Relaxed surfaces of TlAlF4 (P4/mbm)

Miller indices refer to the conventional cell with roughly a = 5.1 Å, c = 6.3 Å. A slab's termination, or an adsorbate's site, needn't be the most stable one. Unless it was free, the lattice is the bulk crystal's, which may come from another functional.

A (001) slab (4 Al, 16 F and 4 Tl atoms), relaxed in r2SCAN+rVV10:
24
Lattice="5.0619 0 0 0 5.0619 0 0 0 26.9885" pbc="T T F"
Tl 2.531 0 7.682
F 0 0 8.574
F 2.531 2.531 8.574
Al 0 0 10.339
F 1.532 0.999 10.334
Al 2.531 2.531 10.339
F 3.529 4.063 10.334
F 4.044 1.513 10.358
F 1.018 3.549 10.358
F 0 0 12.11
F 2.531 2.531 12.11
Tl 2.531 0 13.505
Tl 0 2.531 13.484
F 0 0 14.879
F 2.531 2.531 14.879
Al 0 0 16.65
F 1.513 1.018 16.63
Al 2.531 2.531 16.65
F 3.549 4.044 16.63
F 4.063 1.532 16.654
F 0.999 3.529 16.654
F 0 0 18.414
F 2.531 2.531 18.414
Tl 0 2.531 19.306

A (001) slab (6 Al, 24 F and 6 Tl atoms), relaxed in r2SCAN+rVV10 with the first 14 atoms held:
36
Lattice="5.0619 0 0 0 5.0619 0 0 0 33.2827" pbc="T T F"
Tl 2.531 0 13.494
Tl 0 2.531 13.494
F 0 0 14.873
F 2.531 2.531 14.873
Al 0 0 16.641
F 1.518 1.013 16.641
F 4.049 1.518 16.641
Al 2.531 2.531 16.641
F 1.013 3.544 16.641
F 3.544 4.049 16.641
F 0 0 18.41
F 2.531 2.531 18.41
Tl 2.531 0 19.788
Tl 0 2.531 19.788
Tl 2.531 0 7.682
F 0 0 8.574
F 2.531 2.531 8.574
Al 0 0 10.339
F 1.532 0.999 10.334
Al 2.531 2.531 10.339
F 3.529 4.063 10.334
F 4.044 1.513 10.358
F 1.018 3.549 10.358
F 0 0 12.11
F 2.531 2.531 12.11
F 0 0 21.173
F 2.531 2.531 21.173
Al 0 0 22.944
F 1.513 1.018 22.924
F 4.063 1.532 22.949
Al 2.531 2.531 22.944
F 0.999 3.529 22.949
F 3.549 4.044 22.924
F 0 0 24.709
F 2.531 2.531 24.709
Tl 0 2.531 25.6
